Relaxed surfaces of Sn3S2O24Se4 (P-1)

Miller indices refer to the conventional cell with roughly a = 8.6 Å, b = 8.6 Å, c = 6.9 Å, alpha = 90.0°, beta = 90.0°, gamma = 120.0°. A slab's termination, or an adsorbate's site, needn't be the most stable one. Unless it was free, the lattice is the bulk crystal's, which may come from another functional.

A (001) slab (48 O, 4 S, 8 Se and 6 Sn atoms), relaxed in r2SCAN+rVV10:
66
Lattice="8.578 0 0 -4.2847 7.4194 0 0 0 28.155" pbc="T T F"
O 2.94 0.002 7.134
O 2.815 5.001 7.166
O 7.155 2.409 7.467
Se 2.891 0.01 8.709
Se 2.849 4.956 8.741
S -1.406 2.449 8.876
O 4.176 4.124 9.346
O -2.813 6.769 9.313
O 3.004 1.549 9.364
O -1.316 3.86 9.411
O 1.504 4.218 9.419
O 2.916 6.48 9.446
O -0.141 6.553 9.405
O -0.24 1.697 9.47
O 5.926 1.842 9.486
Sn 4.336 2.512 10.59
Sn -0.016 4.91 10.606
Sn -4.265 7.411 10.599
O -1.602 5.568 11.718
O 4.572 5.722 11.748
O 1.403 0.942 11.75
O 4.479 0.878 11.794
O 2.822 3.191 11.79
O 5.641 3.552 11.78
O 1.303 5.88 11.838
O 7.15 0.64 11.879
O 0.149 3.304 11.851
S -2.842 4.955 12.326
Se 1.466 2.464 12.451
Se 1.442 7.417 12.484
O -2.82 4.971 13.738
O 1.474 2.427 14.03
O 5.706 0.026 14.062
O 2.865 4.988 14.125
O -1.367 7.389 14.093
O 7.159 2.444 14.417
Se 2.872 4.951 15.704
Se -1.388 7.417 15.671
S -1.397 2.46 15.829
O 3.035 1.535 16.317
O 4.19 4.111 16.304
O -2.811 6.775 16.276
O -0.234 1.693 16.407
O 5.94 1.847 16.437
O -1.302 3.863 16.375
O 1.517 4.224 16.365
O -0.141 6.537 16.361
O 2.935 6.472 16.405
Sn 4.354 2.505 17.549
Sn 0.026 0.004 17.556
Sn 0.002 4.902 17.565
O 1.422 0.935 18.709
O 2.835 3.197 18.736
O 5.655 3.554 18.744
O -1.588 5.573 18.669
O 4.578 5.718 18.685
O 7.152 0.646 18.842
O 4.48 0.862 18.75
O 0.163 3.291 18.809
O 1.334 5.866 18.791
S -2.833 4.966 19.279
Se 1.489 2.459 19.414
Se 1.447 7.405 19.446
O -2.817 5.006 20.688
O 1.524 2.414 20.989
O 1.398 7.413 21.021

A (001) slab (72 O, 6 S, 12 Se and 9 Sn atoms), relaxed in r2SCAN+rVV10 with the first 39 atoms held:
99
Lattice="8.578 0 0 -4.2847 7.4194 0 0 0 35.1036" pbc="T T F"
O -2.828 4.97 13.742
O 1.479 2.427 14.032
O 5.707 0.028 14.066
O 2.859 4.987 14.123
O -1.368 7.387 14.089
O -1.411 2.445 14.413
Se 2.87 4.951 15.702
Se -1.388 7.417 15.666
S -1.393 2.459 15.825
O 3.033 1.536 16.311
O 4.19 4.115 16.304
O -2.806 6.769 16.274
O -0.232 1.691 16.405
O 5.942 1.848 16.428
O -1.299 3.863 16.371
O 1.517 4.226 16.369
O -0.138 6.541 16.358
O 2.936 6.472 16.403
Sn 4.355 2.505 17.54
Sn -0.001 4.909 17.563
Sn -4.254 7.416 17.552
O 1.418 0.941 18.701
O 4.492 0.872 18.745
O 2.837 3.188 18.734
O 5.653 3.551 18.732
O -1.588 5.565 18.676
O 4.586 5.722 18.699
O 7.16 0.644 18.829
O 0.164 3.298 18.8
O 1.32 5.878 18.793
S -2.831 4.954 19.279
Se 1.484 2.463 19.402
Se 1.457 7.416 19.437
O -2.813 4.968 20.691
O 5.722 0.027 21.015
O 1.494 2.426 20.98
O -1.353 7.385 21.037
O 2.874 4.986 21.072
O -1.396 2.444 21.361
O -1.345 7.418 7.138
O 2.809 5.002 7.169
O 7.155 2.413 7.47
Se 2.89 0.008 8.713
Se 2.846 4.956 8.744
S -1.407 2.451 8.879
O 4.173 4.124 9.347
O -2.815 6.767 9.317
O 3.003 1.548 9.367
O -1.318 3.861 9.417
O 1.501 4.218 9.424
O 2.914 6.48 9.449
O -0.143 6.552 9.41
O -0.24 1.696 9.472
O 5.926 1.841 9.489
Sn 4.336 2.513 10.59
Sn -0.017 4.91 10.612
Sn -4.268 7.412 10.602
O -1.604 5.567 11.725
O 1.401 0.942 11.754
O 4.477 0.88 11.798
O 2.82 3.191 11.788
O 5.638 3.552 11.783
O 4.57 5.722 11.751
O 1.3 5.882 11.844
O 7.147 0.641 11.882
O 0.147 3.303 11.854
S -2.846 4.955 12.33
Se 5.725 0 12.488
Se 1.466 2.464 12.453
Se -1.371 7.413 22.615
Se 2.887 4.95 22.65
S -1.378 2.458 22.773
O 4.207 4.11 23.249
O -2.793 6.772 23.222
O 3.053 1.532 23.26
O -1.284 3.861 23.321
O 1.534 4.222 23.315
O -0.123 6.534 23.306
O 2.953 6.472 23.35
O -0.216 1.691 23.353
O 5.958 1.846 23.379
Sn 0.044 0.001 24.501
Sn 4.371 2.503 24.492
Sn 0.018 4.901 24.513
O -1.572 5.572 25.615
O 4.594 5.717 25.632
O 1.44 0.933 25.654
O 4.496 0.861 25.694
O 2.852 3.195 25.68
O 5.671 3.553 25.687
O 1.351 5.866 25.737
O 7.169 0.646 25.787
O 0.18 3.289 25.756
S -2.817 4.962 26.225
Se 1.508 2.457 26.36
Se 1.464 7.406 26.391
O -2.801 5 27.634
O 1.544 2.411 27.934
O 1.415 7.415 27.966
